Relaxed structures: Fm-3m LiF(100) on I-42m Cu2CdSnS4(001)

4 cells of LiF(100) on 1 of Cu2CdSnS4(001), with [01-1] along [100]; the film is strained by −0.9% and −0.9% in the plane and +0.8% along its normal. The learned potential PET-MAD placed the film on the substrate, for up to three pairs of terminations. DFT then relaxed up to 6 Å on each side of the interface, with the rest of the substrate held and the rest of the film rigid, and the same atoms of each slab alone.

The interface (5 Cd, 10 Cu, 36 F, 36 Li, 20 S and 5 Sn atoms), relaxed in r2SCAN+rVV10:
112
Lattice="5.559 0 0 0 5.559 0 0 0 57.6" pbc="T T F"
Cu 0.001 2.786 6.976
S 4.006 1.345 7.056
S 1.565 4.215 7.056
Cd 0.002 0 8.561
Sn 2.784 2.78 8.591
S 1.438 1.434 10.118
S 4.131 4.121 10.117
Cu 0.003 2.775 11.292
Cu 2.784 5.553 11.289
S 4.217 1.342 12.49
S 1.342 4.217 12.49
Sn 0 0 14.009
Cd 2.78 2.78 14.009
S 1.342 1.342 15.529
S 4.217 4.217 15.529
Cu 2.78 0 16.724
Cu 0 2.78 16.724
S 4.122 1.437 17.918
S 1.437 4.122 17.918
Cd 0 0 19.438
Sn 2.78 2.78 19.438
S 1.437 1.437 20.957
S 4.122 4.122 20.957
Cu 2.78 0 22.152
Cu 0 2.78 22.152
S 4.217 1.342 23.346
S 1.342 4.217 23.346
Sn 0 0 24.866
Cd 2.78 2.78 24.866
S 1.342 1.342 26.386
S 4.217 4.217 26.386
Cu 0 2.779 27.573
Cu 2.779 5.558 27.575
S 4.121 1.44 28.756
S 1.436 4.12 28.757
Cd 5.557 0.001 30.285
Sn 2.778 2.78 30.282
S 1.554 1.331 31.801
S 4.007 4.225 31.802
Cu 0 2.777 32.086
F 5.555 2.779 34.52
Li 1.411 1.375 34.615
F 2.775 2.779 34.637
Li 4.137 4.181 34.615
F 5.555 5.558 34.587
Li 4.14 1.369 34.669
Li 1.409 4.188 34.67
F 2.775 5.558 34.658
Li 2.774 0 36.621
F 1.376 1.394 36.618
F 4.174 1.393 36.622
Li 2.775 2.779 36.607
Li 5.554 2.779 36.629
F 1.376 4.165 36.622
F 4.174 4.165 36.618
Li 5.553 5.558 36.601
F 2.775 0 38.617
F 5.554 0 38.621
Li 1.383 1.389 38.62
Li 4.164 1.389 38.623
F 2.775 2.779 38.619
F 5.554 2.779 38.623
Li 1.383 4.169 38.623
Li 4.165 4.169 38.62
Li 2.774 -0.001 40.623
Li 5.553 -0.001 40.623
F 1.384 1.389 40.623
F 4.163 1.389 40.623
Li 2.774 2.779 40.623
Li 5.553 2.779 40.623
F 1.384 4.169 40.623
F 4.163 4.169 40.623
F 2.774 -0.001 42.622
F 5.553 -0.001 42.622
Li 1.384 1.389 42.622
Li 4.163 1.389 42.622
F 2.774 2.779 42.622
F 5.553 2.779 42.622
Li 1.384 4.169 42.622
Li 4.163 4.169 42.622
Li 2.774 -0.001 44.622
Li 5.553 -0.001 44.622
F 1.384 1.389 44.622
F 4.163 1.389 44.622
Li 2.774 2.779 44.622
Li 5.553 2.779 44.622
F 1.384 4.169 44.622
F 4.163 4.169 44.622
F 2.774 -0.001 46.622
F 5.553 -0.001 46.622
Li 1.384 1.389 46.622
Li 4.163 1.389 46.622
F 2.774 2.779 46.622
F 5.553 2.779 46.622
Li 1.384 4.169 46.622
Li 4.163 4.169 46.622
Li 2.777 0.001 48.633
Li 5.557 0.001 48.633
F 1.387 1.389 48.624
F 4.166 1.389 48.624
Li 2.777 2.78 48.633
Li 5.557 2.78 48.633
F 1.387 4.168 48.624
F 4.166 4.168 48.624
Li 1.386 1.387 50.579
Li 4.165 1.387 50.579
Li 1.386 4.167 50.579
Li 4.165 4.167 50.579
F 2.779 2.779 50.662
F 5.558 2.779 50.662
F 2.779 5.558 50.662
F 5.558 5.558 50.662

The strained slab of Fm-3m LiF(100) alone (36 F and 36 Li atoms), relaxed in r2SCAN+rVV10:
72
Lattice="5.559 0 0 0 5.559 0 0 0 30.24" pbc="T T F"
F 2.775 2.778 7.094
F 5.554 2.778 7.093
F 2.774 5.557 7.093
F 5.554 5.557 7.093
Li 1.385 1.388 7.152
Li 4.164 1.387 7.152
Li 1.385 4.168 7.152
Li 4.164 4.166 7.152
F 1.385 1.389 9.118
F 4.164 1.389 9.118
Li 2.774 2.778 9.105
Li 5.553 2.778 9.107
F 1.385 4.168 9.118
F 4.164 4.168 9.118
Li 2.774 5.558 9.108
Li 5.553 5.558 9.106
F 2.773 0 11.118
F 5.553 0 11.119
Li 1.383 1.389 11.119
Li 4.162 1.389 11.119
F 2.773 2.779 11.119
F 5.553 2.779 11.119
Li 1.383 4.168 11.119
Li 4.163 4.168 11.119
Li 2.772 0 13.121
Li 5.552 0 13.121
F 1.383 1.39 13.121
F 4.162 1.39 13.121
Li 2.772 2.78 13.121
Li 5.552 2.78 13.121
F 1.383 4.169 13.121
F 4.162 4.169 13.121
F 2.772 0 15.121
F 5.552 0 15.121
Li 1.383 1.39 15.121
Li 4.162 1.39 15.121
F 2.772 2.78 15.121
F 5.552 2.78 15.121
Li 1.383 4.169 15.121
Li 4.162 4.169 15.121
Li 2.772 0 17.121
Li 5.552 0 17.121
F 1.383 1.39 17.121
F 4.162 1.39 17.121
Li 2.772 2.78 17.121
Li 5.552 2.78 17.121
F 1.383 4.169 17.121
F 4.162 4.169 17.121
F 2.772 0 19.121
F 5.552 0 19.121
Li 1.383 1.39 19.121
Li 4.162 1.39 19.121
F 2.772 2.78 19.121
F 5.552 2.78 19.121
Li 1.383 4.169 19.121
Li 4.162 4.169 19.121
Li 2.776 0.001 21.133
Li 5.556 0.001 21.133
F 1.386 1.389 21.123
F 4.165 1.389 21.123
Li 2.776 2.781 21.133
Li 5.556 2.781 21.133
F 1.386 4.169 21.123
F 4.165 4.169 21.123
Li 1.385 1.388 23.078
Li 4.164 1.388 23.078
Li 1.385 4.168 23.078
Li 4.164 4.168 23.078
F 2.777 0 23.16
F 5.557 0 23.16
F 2.777 2.779 23.16
F 5.557 2.779 23.16
